Relaxed point defects in In2SiS3 (P-1)

Each is one defect in a periodic cell, named by the atoms that it adds and removes. Nearby atoms may have rearranged, and its site needn't be the most stable one. Unless it was free, the lattice is the bulk crystal's, which may come from another functional.

One S vacancy (In16S23Si8, charge +2), loosely relaxed in r2SCAN+rVV10:
47
Lattice="5.9242 -3.4239 7.2827 6.6166 3.4489 -7.5927 3.2582 9.5187 7.2866" pbc="T T T"
In 6.181 2.887 -5.352
S 8.628 6.584 -3.807
Si 9.144 4.985 -2.572
In 9.066 8.507 -0.993
In 4.064 1.878 -0.886
In 10.386 1.878 -0.944
S 9.408 4.964 -0.609
S 7.85 1.437 0.394
S 6.542 7.99 0.363
S 1.559 1.449 0.606
In 6.728 4.238 0.624
S 11.027 2.104 1.763
S 9.696 8.682 1.756
S 4.745 2.139 1.888
Si 9.023 1.625 2.108
Si 7.684 8.163 2.089
Si 2.744 1.679 2.277
In 10.875 6.111 2.256
In 5.919 -0.485 2.423
In 4.433 6.189 2.374
S 7.601 6.383 3.336
S 8.849 -0.093 3.428
S 13.144 9.642 3.434
S 8.212 3.108 3.501
S 6.858 9.557 3.544
S 2.701 -0.047 3.681
In 9.901 9.961 4.476
In 5.302 3.695 4.56
In 10.903 3.751 4.738
Si 13.063 7.889 4.714
Si 8.096 1.364 4.842
Si 6.772 7.785 4.784
S 11.072 7.356 5.079
S 4.775 7.276 5.187
S 6.095 0.955 5.309
S 9.346 1.58 6.496
In 8.627 5.15 6.49
S 7.916 7.981 6.528
S 14.22 8.071 6.452
S 6.209 4.543 7.846
In 11.652 7.501 7.825
In 5.434 7.479 7.929
In 6.841 1.161 7.997
S 9.322 5.324 9.175
Si 7.335 4.778 9.595
S 7.28 3.027 10.877
In 9.595 6.528 12.041

One S vacancy (In16S23Si8, charge -2), loosely relaxed in r2SCAN+rVV10:
47
Lattice="5.9242 -3.4239 7.2827 6.6166 3.4489 -7.5927 3.2582 9.5187 7.2866" pbc="T T T"
In 7.074 3.143 -5.363
S 8.331 6.385 -3.794
S 9.249 3.019 -3.499
Si 8.389 4.642 -2.491
S 6.367 4.173 -2.051
In 8.994 8.379 -1.036
In 10.508 2.079 -0.935
In 3.461 2.168 -0.773
S 9.531 5.057 -0.768
S 7.991 1.587 0.356
S 6.556 7.897 0.437
In 7.072 4.403 0.586
S 9.766 8.525 1.612
Si 2.024 1.963 1.758
S 4.255 2.111 1.875
S 11.029 2.267 1.939
Si 7.779 8.136 2.109
Si 9.026 1.736 2.164
In 10.982 5.82 2.226
In 4.767 6.008 2.395
In 5.113 -0.331 2.688
S 8.835 -0.019 3.415
S 7.617 6.424 3.448
S 8.068 3.138 3.541
S 7.03 9.612 3.524
In 10.149 10.328 4.231
In 4.594 3.41 4.587
In 11.407 3.377 4.554
Si 13.117 7.735 4.705
Si 7.992 1.399 4.805
Si 6.899 7.914 4.862
S 11.098 7.35 4.989
S 6.021 0.878 5.275
S 4.91 7.465 5.356
In 8.911 5.096 6.424
S 14.219 7.85 6.459
S 8.107 8.072 6.549
S 9.127 1.631 6.569
S 6.34 4.777 7.829
In 11.627 7.647 7.754
In 6.772 0.997 8.041
In 5.804 7.578 7.97
S 9.481 5.226 9.251
Si 7.471 4.75 9.578
S 7.316 2.934 10.77
S 6.703 6.088 11.099
In 9.7 6.713 11.898

One S vacancy (In16S23Si8, charge -1, atomic moments summing to 0.4 μB), relaxed in r2SCAN+rVV10:
47
Lattice="5.9242 -3.4239 7.2827 6.6166 3.4489 -7.5927 3.2582 9.5187 7.2866" pbc="T T T"
In 6.896 3.16 -5.354
S 8.324 6.429 -3.738
S 9.226 3.06 -3.622
Si 8.384 4.628 -2.513
S 6.347 4.155 -2.116
In 10.444 2.072 -0.969
In 9.004 8.415 -1.007
In 3.784 2.142 -0.871
S 9.506 4.995 -0.77
S 7.923 1.553 0.352
S 6.592 7.922 0.446
In 7.049 4.405 0.554
S 9.774 8.637 1.666
Si 2.051 2.034 1.839
S 4.238 2.205 1.861
S 10.988 2.26 1.887
Si 8.985 1.72 2.146
Si 7.784 8.172 2.134
In 10.985 5.999 2.194
In 4.797 6.037 2.397
In 5.181 -0.267 2.728
S 8.79 -0.02 3.424
S 7.692 6.438 3.444
S 8.065 3.141 3.526
S 7.011 9.612 3.565
In 10.188 10.143 4.307
In 11.366 3.367 4.495
In 4.605 3.503 4.63
Si 13.15 7.738 4.713
Si 7.981 1.418 4.815
Si 6.904 7.881 4.874
S 11.123 7.333 4.989
S 5.998 0.954 5.32
S 4.903 7.387 5.281
In 8.898 5.056 6.418
S 14.241 7.867 6.469
S 9.134 1.624 6.567
S 8.055 8.042 6.598
In 11.634 7.644 7.784
S 6.337 4.621 7.86
In 5.663 7.431 7.947
In 6.804 0.992 8.015
S 9.479 5.258 9.238
Si 7.493 4.719 9.594
S 7.37 2.921 10.812
S 6.711 6.083 11.09
In 9.725 6.654 11.898

One Si vacancy (In16S24Si7, charge -4), relaxed in r2SCAN+rVV10:
47
Lattice="5.9242 -3.4239 7.2827 6.6166 3.4489 -7.5927 3.2582 9.5187 7.2866" pbc="T T T"
In 6.519 3.067 -4.649
S 6.33 4.064 -2.159
In 10.248 2.604 -1.156
In 4.328 2.264 -0.992
In 8.973 8.306 -0.95
S 9.689 5.305 -0.721
In 7.222 4.612 0.278
S 7.966 1.587 0.404
S 6.523 8.051 0.443
S 1.603 1.431 0.489
S 4.786 2.2 1.805
S 11.056 2.185 1.795
In 10.792 5.625 1.771
S 9.684 8.607 1.756
Si 9.054 1.739 2.179
Si 7.688 8.187 2.159
Si 2.77 1.656 2.254
In 5.571 -0.421 2.497
In 4.669 5.806 2.515
S 2.844 -0.145 3.345
S 1.974 3.245 3.388
S 7.543 6.44 3.447
S 13.085 9.582 3.368
S 8.911 -0.006 3.458
S 8.212 3.151 3.596
S 6.918 9.618 3.603
In 11.906 3.206 4.395
In 9.886 9.898 4.598
Si 13.03 7.87 4.707
Si 8.038 1.403 4.848
In 4.522 3.299 4.843
Si 6.742 7.865 4.883
S 6.048 0.834 5.132
S 4.745 7.384 5.208
S 11.06 7.381 5.199
S 14.217 8.194 6.385
In 8.75 4.95 6.469
S 7.873 8.032 6.615
S 9.06 1.553 6.67
S 6.207 4.462 7.831
In 11.749 7.781 7.88
In 5.303 7.617 8.038
In 6.737 0.762 8.076
S 9.325 5.185 9.195
Si 7.332 4.691 9.558
S 7.239 2.998 10.899
In 9.357 6.577 12.253

One Si vacancy (In16S24Si7, charge -3, atomic moments summing to 0.6 μB), relaxed in r2SCAN+rVV10:
47
Lattice="5.9242 -3.4239 7.2827 6.6166 3.4489 -7.5927 3.2582 9.5187 7.2866" pbc="T T T"
In 6.648 3.068 -4.607
S 6.29 4.065 -2.154
In 10.317 2.547 -1.105
In 4.296 2.31 -0.959
In 8.986 8.373 -0.923
S 9.691 5.307 -0.698
In 7.303 4.537 0.182
S 7.986 1.581 0.391
S 6.531 8.018 0.433
S 1.622 1.42 0.463
S 11.094 2.111 1.786
S 4.789 2.234 1.808
In 10.853 5.747 1.789
S 9.67 8.636 1.773
Si 2.77 1.661 2.232
Si 9.081 1.713 2.173
Si 7.673 8.179 2.16
In 5.595 -0.411 2.502
In 4.595 5.901 2.61
S 2.854 -0.115 3.36
S 1.939 3.237 3.367
S 7.553 6.431 3.446
S 13.092 9.588 3.379
S 8.902 -0.02 3.464
S 8.242 3.151 3.558
S 6.89 9.606 3.606
In 11.844 3.25 4.355
In 9.844 9.867 4.585
Si 13.031 7.871 4.717
Si 8.04 1.418 4.832
In 4.373 3.217 4.821
Si 6.745 7.849 4.88
S 6.047 0.866 5.123
S 4.745 7.349 5.211
S 11.056 7.384 5.197
S 14.216 8.179 6.401
In 8.746 4.947 6.454
S 7.86 8.018 6.624
S 9.067 1.576 6.652
S 6.181 4.459 7.854
In 11.725 7.793 7.877
In 6.733 0.78 8.05
In 5.299 7.569 8.012
S 9.329 5.172 9.194
Si 7.329 4.695 9.569
S 7.251 2.997 10.911
In 9.361 6.571 12.248

One In vacancy (In15S24Si8, charge -1), relaxed in r2SCAN+rVV10:
47
Lattice="5.9242 -3.4239 7.2827 6.6166 3.4489 -7.5927 3.2582 9.5187 7.2866" pbc="T T T"
S 8.522 6.544 -3.899
Si 8.432 4.776 -2.628
S 6.451 4.307 -2.17
In 9.038 8.477 -0.986
In 10.424 2.013 -0.918
S 9.62 4.996 -0.914
In 4.157 2.052 -0.839
S 7.884 1.518 0.394
S 6.539 7.983 0.405
S 1.653 1.567 0.474
In 7.14 4.53 0.499
S 9.673 8.716 1.735
S 11.026 2.18 1.773
S 4.736 2.207 1.928
Si 9.04 1.704 2.127
Si 7.689 8.191 2.131
In 10.874 6.068 2.227
Si 2.722 1.678 2.256
In 4.621 6.042 2.418
In 5.878 -0.407 2.47
S 8.881 -0.048 3.409
S 7.598 6.439 3.416
S 13.16 9.588 3.407
S 2.609 -0.074 3.517
S 8.17 3.119 3.553
S 6.873 9.602 3.57
In 11.29 3.418 4.455
In 9.916 10.049 4.576
In 4.918 3.447 4.716
Si 13.057 7.84 4.699
Si 8.094 1.374 4.833
Si 6.786 7.854 4.855
S 11.051 7.346 5.05
S 4.791 7.324 5.217
S 6.102 0.864 5.25
In 8.721 5.019 6.425
S 14.191 8.04 6.431
S 9.25 1.593 6.556
S 7.934 8.058 6.576
S 6.196 4.518 7.841
In 11.67 7.576 7.794
In 6.762 1.026 7.977
In 5.377 7.567 7.996
S 9.344 5.235 9.179
Si 7.351 4.723 9.56
S 7.255 2.977 10.851
In 9.513 6.515 12.039

One interstitial S atom (In16S25Si8, charge -2), loosely relaxed in r2SCAN+rVV10:
49
Lattice="5.9242 -3.4239 7.2827 6.6166 3.4489 -7.5927 3.2582 9.5187 7.2866" pbc="T T T"
In 6.394 2.848 -5.399
Si 8.343 4.921 -2.71
S 6.451 4.241 -2.159
In 9.146 8.502 -1.105
In 4.121 1.874 -1.009
In 10.275 1.889 -0.995
S 9.543 5.267 -1.041
S 6.902 8.223 0.428
S 1.472 1.34 0.476
S 7.838 1.504 0.467
In 7.435 4.461 0.627
S 4.69 2.109 1.699
S 10.979 1.986 1.765
S 9.998 8.669 1.794
In 4.695 6.061 1.985
Si 2.694 1.649 2.143
Si 8.978 1.596 2.221
Si 8.023 8.245 2.18
In 5.775 -0.493 2.348
In 10.557 4.932 2.444
S 8.768 -0.173 3.441
S 2.558 -0.026 3.519
S 1.898 3.132 3.475
S 7.756 6.499 3.461
S 7.023 9.651 3.51
S 8.224 3 3.704
In 10.024 10.232 4.324
In 4.824 3.649 4.443
S 11.874 4.511 4.541
Si 13.058 8.016 4.49
Si 6.877 7.936 4.816
Si 7.852 1.181 4.854
S 5.803 0.836 5.004
S 4.895 7.398 5.158
S 11.103 7.831 5.19
S 14.368 8.197 6.137
In 11.035 2.967 6.293
In 9.059 5.436 6.337
S 7.935 8.259 6.589
S 8.765 1.101 6.704
S 6.431 4.772 7.578
In 6.233 0.848 7.823
In 12.009 7.741 7.771
In 5.486 7.449 7.865
S 9.497 5.309 9.198
Si 7.444 4.861 9.388
S 7.113 3.13 10.611
S 6.623 6.317 10.804
In 9.656 6.493 11.92

One interstitial S atom (In16S25Si8, charge -1, atomic moments summing to 0.6 μB), loosely relaxed in r2SCAN+rVV10:
49
Lattice="5.9242 -3.4239 7.2827 6.6166 3.4489 -7.5927 3.2582 9.5187 7.2866" pbc="T T T"
In 6.352 3.004 -5.457
Si 8.41 4.843 -2.762
S 6.48 4.191 -2.279
In 8.82 8.479 -1.24
In 10.289 1.994 -1.079
S 9.579 5.124 -1.054
In 5.299 6.298 -1.025
In 4.285 1.81 -0.947
S 1.613 1.427 0.418
S 7.878 1.522 0.428
S 6.676 8.3 0.511
In 7.369 4.402 0.553
S 11.021 2.166 1.65
S 9.873 8.617 1.733
S 4.803 2.118 1.776
Si 2.791 1.657 2.127
Si 9.053 1.684 2.163
Si 7.907 8.255 2.196
In 5.918 -0.488 2.353
In 4.608 6.128 2.385
In 10.642 5.137 2.476
S 2.628 -0.063 3.441
S 8.935 -0.078 3.412
S 7.627 6.465 3.42
S 1.963 3.095 3.489
S 8.267 3.081 3.629
S 7.024 9.653 3.614
In 10.116 10.211 4.099
Si 12.969 7.989 4.526
In 4.855 3.5 4.619
S 11.973 4.481 4.602
Si 8.038 1.285 4.83
Si 6.813 7.891 4.838
S 6.016 0.833 5.108
S 4.8 7.385 5.12
S 10.994 7.789 5.166
S 14.256 8.138 6.181
In 8.876 5.292 6.372
S 7.863 8.072 6.634
S 9.053 1.311 6.654
S 6.318 4.646 7.609
In 5.317 7.353 7.848
In 11.846 7.801 7.764
In 6.464 0.983 7.909
S 9.389 5.308 9.168
Si 7.358 4.813 9.401
S 7.094 3.099 10.669
S 6.543 6.272 10.81
In 9.514 6.528 11.967

One interstitial Si atom (In16S24Si9, charge +4), loosely relaxed in r2SCAN+rVV10:
49
Lattice="5.9242 -3.4239 7.2827 6.6166 3.4489 -7.5927 3.2582 9.5187 7.2866" pbc="T T T"
In 6.263 3.016 -5.287
S 8.512 6.621 -3.825
Si 8.444 4.787 -2.684
S 6.447 4.169 -2.429
In 4.128 1.48 -0.972
In 10.38 1.943 -0.983
In 9.003 8.495 -1.024
S 9.365 4.925 -0.773
In 7.162 3.975 0.02
S 1.602 1.588 0.512
S 6.454 7.917 0.484
S 7.834 1.528 0.562
Si 4.822 4.456 0.994
S 11.037 2.272 1.742
S 9.676 8.729 1.74
S 4.688 2.477 1.899
Si 7.709 8.188 2.139
Si 2.657 1.82 2.27
Si 9.09 1.754 2.262
In 10.742 6.122 2.297
In 4.745 6.694 2.378
In 6.179 -0.65 2.604
S 7.593 6.367 3.343
S 13.095 9.622 3.383
S 9.069 -0.051 3.529
S 2.836 0.054 3.49
S 6.82 9.554 3.577
S 8.314 3.111 3.763
In 10.054 10.01 4.403
In 11.385 3.637 4.522
Si 12.992 7.862 4.676
Si 6.748 7.765 4.786
In 5.147 3.525 4.936
Si 8.203 1.3 4.955
S 4.724 7.113 4.958
S 10.998 7.373 5.093
S 6.214 0.817 5.332
In 8.707 5.158 6.389
S 14.166 8.049 6.401
S 7.757 8.01 6.588
S 9.284 1.808 6.815
S 6.155 4.513 7.81
In 11.693 7.539 7.801
In 5.27 7.359 7.917
In 6.527 1.063 8.133
S 9.264 5.32 9.194
Si 7.255 4.71 9.562
S 7.214 2.989 10.854
In 9.424 6.407 12.196

One interstitial Si atom (In16S24Si9, charge +3, atomic moments summing to 0.6 μB), loosely relaxed in r2SCAN+rVV10:
49
Lattice="5.9242 -3.4239 7.2827 6.6166 3.4489 -7.5927 3.2582 9.5187 7.2866" pbc="T T T"
In 6.165 3.014 -5.221
S 8.591 6.495 -3.808
Si 8.35 4.712 -2.615
S 6.315 4.238 -2.447
In 10.366 2.011 -1.027
In 9.006 8.484 -0.975
In 4.184 1.538 -0.799
S 9.212 4.831 -0.689
In 6.913 3.936 0.075
S 7.833 1.455 0.391
S 6.505 8.012 0.459
S 1.721 1.423 0.591
Si 4.446 4.13 0.941
S 11.008 2.279 1.651
S 9.685 8.793 1.757
Si 9.028 1.787 2.113
Si 7.698 8.295 2.148
S 4.831 2.118 2.151
In 10.839 6.156 2.157
Si 2.773 1.596 2.381
In 4.784 6.42 2.414
In 6.159 -0.637 2.778
S 8.145 3.272 3.408
S 7.596 6.49 3.363
S 13.205 9.552 3.384
S 8.961 0.117 3.525
S 2.683 -0.149 3.633
S 6.848 9.674 3.614
In 11.376 3.638 4.403
In 10.135 10.019 4.419
Si 13.042 7.811 4.691
Si 8.144 1.635 4.84
In 4.99 3.599 4.834
Si 6.758 7.876 4.811
S 4.757 7.205 5.034
S 11.033 7.353 5.067
S 6.231 1.013 5.422
S 9.402 2.296 6.427
In 8.581 5.108 6.405
S 14.193 8.029 6.424
S 7.807 8.103 6.608
In 11.624 7.558 7.808
S 6.172 4.444 7.856
In 5.306 7.394 7.956
In 7.076 1.05 8.104
S 9.349 5.148 9.114
Si 7.346 4.626 9.569
S 7.274 2.919 10.89
In 9.402 6.423 12.295

One interstitial In atom (In17S24Si8, charge +3), loosely relaxed in r2SCAN+rVV10:
49
Lattice="5.9242 -3.4239 7.2827 6.6166 3.4489 -7.5927 3.2582 9.5187 7.2866" pbc="T T T"
In 6.201 2.863 -4.856
S 9.124 3.427 -4.018
S 8.558 6.61 -3.859
Si 8.356 4.862 -2.558
S 6.33 4.476 -2.186
In 10.211 1.995 -1.205
In 9.021 8.55 -1.098
S 9.557 5.026 -0.867
In 4.289 1.95 -0.727
S 6.541 8.068 0.334
S 7.799 1.523 0.412
S 1.689 1.588 0.499
In 7.064 4.489 0.556
S 11.047 1.964 1.515
S 9.623 8.902 1.677
S 4.769 2.183 2.018
Si 9.03 1.633 2.081
Si 7.644 8.215 2.095
In 5.836 -0.527 2.329
Si 2.754 1.709 2.298
In 10.776 6.746 2.26
In 4.589 5.93 2.45
In 12.047 4.167 2.488
S 7.687 6.406 3.288
S 13.157 9.594 3.322
S 8.915 -0.119 3.364
S 8.358 3.08 3.566
S 6.896 9.559 3.619
Si 13.11 7.889 4.665
In 9.911 10.026 4.711
Si 8.158 1.301 4.795
Si 6.841 7.737 4.801
In 4.922 3.448 4.874
S 11.094 7.324 4.962
In 10.824 3.649 5.131
S 4.856 7.219 5.196
S 6.161 0.828 5.269
S 14.203 8.121 6.413
S 8.037 7.813 6.534
S 9.278 1.462 6.585
In 8.757 5.175 6.628
In 6.973 0.871 7.716
S 6.354 4.412 7.791
In 11.712 7.592 7.794
In 5.41 7.528 7.938
S 9.434 5.26 9.18
Si 7.445 4.72 9.56
S 7.393 3.002 10.888
In 9.607 6.474 12.102

One interstitial In atom (In17S24Si8, charge +1), loosely relaxed in r2SCAN+rVV10:
49
Lattice="5.9242 -3.4239 7.2827 6.6166 3.4489 -7.5927 3.2582 9.5187 7.2866" pbc="T T T"
In 6.325 2.883 -5.125
S 8.629 6.432 -3.799
Si 8.495 4.599 -2.631
S 6.514 3.99 -2.334
In 10.174 1.796 -1.107
In 9.094 8.671 -1.015
S 9.578 4.727 -0.855
In 4.217 1.895 -0.834
S 6.622 8.229 0.391
S 1.668 1.439 0.548
S 7.768 1.485 0.488
In 7.086 4.32 0.514
In 10.706 6.575 1.279
S 10.996 1.983 1.532
S 9.658 9.039 1.816
S 4.795 2.199 1.915
Si 9.03 1.629 2.153
Si 7.7 8.36 2.168
Si 2.819 1.632 2.284
In 5.938 -0.459 2.383
In 4.6 6.086 2.453
In 11.771 4.352 2.98
S 7.658 6.521 3.322
S 13.152 9.535 3.285
S 2.787 -0.164 3.494
S 8.926 -0.098 3.452
S 8.358 3.088 3.62
S 6.798 9.663 3.632
In 5.064 3.5 4.603
Si 13.095 7.793 4.571
In 9.983 9.884 4.702
Si 6.793 7.849 4.812
Si 8.115 1.321 4.866
S 11.131 7.218 4.982
S 6.099 0.854 5.231
S 4.809 7.304 5.202
In 11.219 3.047 5.679
In 8.814 5.202 6.334
S 14.246 8.052 6.301
S 7.962 8.015 6.542
S 9.174 1.396 6.679
S 6.267 4.522 7.713
In 11.728 7.624 7.718
In 6.754 0.796 7.882
In 5.468 7.549 7.935
S 9.404 5.273 9.102
Si 7.416 4.719 9.451
S 7.404 2.962 10.748
In 9.544 6.5 11.925

One interstitial In atom (In17S24Si8, charge +2, atomic moments summing to 0.7 μB), loosely relaxed in r2SCAN+rVV10:
49
Lattice="5.9242 -3.4239 7.2827 6.6166 3.4489 -7.5927 3.2582 9.5187 7.2866" pbc="T T T"
In 6.243 2.854 -4.842
S 8.655 6.564 -3.845
Si 8.455 4.807 -2.561
S 6.438 4.362 -2.21
In 10.189 1.917 -1.181
In 9.014 8.586 -1.055
In 4.281 1.937 -0.765
S 9.614 4.974 -0.842
S 7.79 1.504 0.424
S 6.537 8.09 0.371
S 1.713 1.531 0.518
In 7.108 4.476 0.563
S 11.036 1.902 1.483
S 9.588 8.995 1.708
S 4.819 2.177 1.968
In 10.719 6.692 2.043
Si 9.037 1.618 2.09
Si 7.634 8.287 2.133
Si 2.817 1.682 2.292
In 5.863 -0.502 2.378
In 4.585 6.004 2.461
In 12.027 4.126 2.605
S 7.677 6.488 3.345
S 13.138 9.578 3.317
S 8.922 -0.11 3.394
S 2.637 -0.058 3.57
S 8.384 3.09 3.557
S 6.819 9.629 3.619
Si 13.079 7.85 4.628
In 9.938 9.969 4.733
Si 8.159 1.331 4.806
In 4.967 3.488 4.849
Si 6.802 7.83 4.828
S 11.076 7.283 4.935
S 4.826 7.265 5.219
S 6.159 0.846 5.253
In 10.952 3.509 5.3
S 14.178 8.093 6.377
In 8.672 5.214 6.493
S 9.264 1.485 6.601
S 7.977 7.992 6.563
In 11.664 7.599 7.749
In 6.929 0.848 7.752
S 6.236 4.456 7.805
In 5.403 7.582 7.965
S 9.384 5.257 9.134
Si 7.401 4.717 9.524
S 7.379 2.985 10.84
In 9.552 6.477 12.03

S in place of one In atom (In15S25Si8, charge +1), loosely relaxed in r2SCAN+rVV10:
48
Lattice="5.9242 -3.4239 7.2827 6.6166 3.4489 -7.5927 3.2582 9.5187 7.2866" pbc="T T T"
S 6.085 3.649 -4.362
Si 8.62 4.834 -2.702
S 6.541 4.227 -2.424
In 10.639 1.792 -1.088
In 8.985 8.437 -1.026
In 4.258 1.945 -0.891
S 9.526 5.036 -0.869
S 8.069 1.497 0.307
S 1.765 1.572 0.435
S 6.485 7.949 0.388
In 7.08 4.312 0.606
S 9.649 8.641 1.702
S 11.162 1.808 1.901
S 4.891 2.189 1.86
Si 8.996 1.522 2.149
Si 7.657 8.127 2.099
Si 2.87 1.715 2.191
In 10.883 6.068 2.242
In 4.499 6.091 2.317
In 5.746 -0.454 2.631
S 8.728 -0.148 3.447
S 7.583 6.361 3.365
S 13.095 9.622 3.42
S 2.816 -0.036 3.5
S 8.27 3.083 3.464
S 2.033 3.126 3.623
S 6.86 9.532 3.561
In 9.944 9.979 4.395
In 4.979 3.591 4.67
Si 13.033 7.871 4.718
Si 8.077 1.384 4.844
Si 6.751 7.763 4.816
In 10.896 3.787 4.901
S 11.026 7.34 5.047
S 4.747 7.251 5.162
S 6.082 0.983 5.296
S 9.34 1.604 6.484
In 8.529 5.169 6.502
S 14.157 8.11 6.454
S 7.866 7.958 6.566
In 11.621 7.578 7.806
S 6.154 4.525 7.856
In 6.862 1.103 8.003
In 5.24 7.635 7.986
S 9.286 5.285 9.163
Si 7.297 4.755 9.586
S 7.239 3.011 10.872
In 9.703 6.418 11.89

Si in place of one S atom (In16S23Si9, charge -2), relaxed in r2SCAN+rVV10:
48
Lattice="5.9242 -3.4239 7.2827 6.6166 3.4489 -7.5927 3.2582 9.5187 7.2866" pbc="T T T"
In 6.411 3.065 -4.955
Si 8.617 6.888 -3.801
Si 8.532 4.938 -2.566
S 6.504 4.29 -2.209
In 10.385 2.098 -0.969
In 9.075 8.437 -1.035
In 4.103 1.952 -0.844
S 9.584 4.896 -0.706
S 6.584 7.96 0.338
S 7.918 1.439 0.358
S 1.624 1.381 0.537
In 7.033 4.448 0.514
S 4.759 2.127 1.843
S 10.991 2.177 1.798
S 9.671 8.717 1.772
Si 8.985 1.648 2.139
In 10.946 6.13 2.107
Si 7.681 8.154 2.093
Si 2.697 1.778 2.353
In 4.434 5.981 2.493
In 5.674 -0.418 2.562
S 8.863 -0.098 3.421
S 7.578 6.4 3.367
S 13.181 9.711 3.41
S 8.09 3.047 3.514
S 6.846 9.556 3.535
S 2.69 -0.049 3.616
In 11.73 3.53 4.281
In 9.839 9.99 4.525
In 4.838 3.5 4.602
Si 13.066 7.959 4.702
Si 8.011 1.326 4.828
Si 6.773 7.799 4.816
S 11.075 7.432 5.067
S 6.016 0.817 5.211
S 4.774 7.31 5.221
In 8.746 4.78 6.325
S 14.222 8.119 6.422
S 7.922 8.017 6.533
S 9.154 1.494 6.571
In 11.668 7.599 7.808
S 6.173 4.539 7.889
In 5.463 7.563 7.964
In 6.777 0.862 8.083
S 9.363 5.25 9.136
Si 7.365 4.826 9.565
S 7.267 3.099 10.871
In 9.542 6.564 12.113

Si in place of one S atom (In16S23Si9, charge -1, atomic moments summing to 0.5 μB), relaxed in r2SCAN+rVV10:
48
Lattice="5.9242 -3.4239 7.2827 6.6166 3.4489 -7.5927 3.2582 9.5187 7.2866" pbc="T T T"
In 6.361 2.998 -4.979
Si 8.475 4.923 -2.577
S 6.434 4.349 -2.24
In 10.312 2.086 -0.994
In 9.045 8.479 -1.038
In 4.116 1.924 -0.861
S 9.554 4.92 -0.747
S 6.56 7.973 0.347
S 7.875 1.492 0.411
S 1.603 1.386 0.526
In 7.005 4.482 0.511
S 10.99 2.138 1.746
S 4.79 2.041 1.848
S 9.671 8.71 1.754
In 10.945 6.141 2.09
Si 7.675 8.159 2.094
Si 8.983 1.663 2.166
Si 2.722 1.724 2.31
In 4.471 6.024 2.474
In 5.711 -0.517 2.629
S 7.6 6.407 3.376
S 13.132 9.703 3.385
S 8.852 -0.079 3.456
S 6.846 9.561 3.538
S 2.644 -0.057 3.617
S 8.204 3.095 3.598
Si 2.07 3.443 3.751
In 11.744 3.549 4.176
In 4.853 3.357 4.517
In 9.853 9.961 4.536
Si 13.046 7.952 4.675
Si 6.786 7.805 4.82
Si 8.062 1.357 4.884
S 11.066 7.4 5.06
S 4.797 7.274 5.23
S 6.043 0.892 5.27
In 8.82 4.935 6.427
S 14.214 8.129 6.391
S 7.935 8.041 6.539
S 9.16 1.478 6.655
S 6.213 4.564 7.827
In 11.672 7.605 7.806
In 5.461 7.557 7.962
In 6.788 0.835 8.09
S 9.362 5.292 9.196
Si 7.351 4.837 9.547
S 7.25 3.099 10.837
In 9.508 6.49 12.177

In in place of one S atom (In17S23Si8, charge +1), relaxed in r2SCAN+rVV10:
48
Lattice="5.9242 -3.4239 7.2827 6.6166 3.4489 -7.5927 3.2582 9.5187 7.2866" pbc="T T T"
In 6.344 2.997 -5.493
S 9.12 3.442 -3.83
S 8.432 6.597 -3.762
In 5.514 3.937 -2.425
Si 8.341 4.899 -2.301
In 10.381 2.078 -0.981
In 9.16 8.508 -1.02
In 4.114 1.638 -0.651
S 9.787 5.154 -0.734
S 7.811 1.574 0.282
In 7.236 4.591 0.425
S 6.717 7.997 0.379
S 1.5 1.478 0.688
S 9.905 8.566 1.743
S 10.895 2.165 1.769
S 4.64 2.136 1.984
Si 8.875 1.661 2.065
Si 7.865 8.16 2.105
In 4.682 6.017 2.364
In 10.903 5.96 2.402
Si 2.631 1.711 2.454
In 5.516 -0.538 2.697
S 8.642 -0.111 3.314
S 7.734 6.401 3.379
S 8.08 3.072 3.544
S 7.082 9.596 3.539
In 10.165 10.094 4.3
In 10.78 3.549 4.611
Si 13.153 7.944 4.633
Si 7.956 1.297 4.82
In 4.838 3.478 4.794
Si 6.932 7.841 4.798
S 11.155 7.5 5.059
S 4.941 7.311 5.168
S 5.983 0.842 5.307
S 14.355 8.117 6.337
S 9.141 1.485 6.541
In 8.868 5.235 6.497
S 8.052 8.046 6.569
S 6.417 4.625 7.731
In 11.802 7.617 7.797
In 5.51 7.417 7.911
In 6.679 1.101 8.002
S 9.5 5.28 9.171
Si 7.49 4.793 9.521
S 7.315 3.054 10.799
S 6.663 6.238 10.931
In 9.681 6.496 12.13

In in place of one S atom (In17S23Si8, charge +3), loosely relaxed in r2SCAN+rVV10:
48
Lattice="5.9242 -3.4239 7.2827 6.6166 3.4489 -7.5927 3.2582 9.5187 7.2866" pbc="T T T"
In 6.157 2.84 -5.551
S 8.834 3.239 -3.991
S 8.294 6.402 -3.893
Si 7.986 4.676 -2.582
In 5.425 3.668 -1.9
In 10.33 2.117 -1.077
In 8.908 8.442 -1.064
S 9.19 4.886 -0.872
In 4.249 1.438 -0.473
S 1.74 1.415 0.429
S 7.922 1.41 0.48
S 6.56 8.027 0.451
In 6.977 4.213 0.803
S 11.15 2.246 1.672
S 9.739 8.802 1.676
In 10.95 6.307 1.917
Si 9.174 1.758 2.105
S 4.673 1.866 2.088
Si 7.738 8.283 2.144
Si 2.607 1.518 2.356
In 4.621 6.113 2.479
In 6.128 -0.717 2.663
S 8.292 3.262 3.43
S 7.74 6.547 3.437
S 9.14 0.093 3.561
S 6.961 9.721 3.593
In 11.132 4.063 4.295
In 10.205 10.007 4.283
Si 13.081 7.882 4.636
Si 8.198 1.599 4.845
In 4.702 3.467 4.786
Si 6.859 7.955 4.829
S 11.079 7.425 5.027
S 4.901 7.317 5.21
S 6.282 1.025 5.375
S 9.58 1.962 6.406
S 14.259 8.042 6.359
In 8.81 5.185 6.5
S 7.968 8.303 6.617
S 6.293 4.535 7.786
In 11.721 7.588 7.8
In 5.402 7.396 7.93
In 7.12 1.102 8.046
S 9.415 5.258 9.194
Si 7.418 4.743 9.543
S 7.285 2.994 10.826
S 6.589 6.185 10.949
In 9.498 6.442 12.245
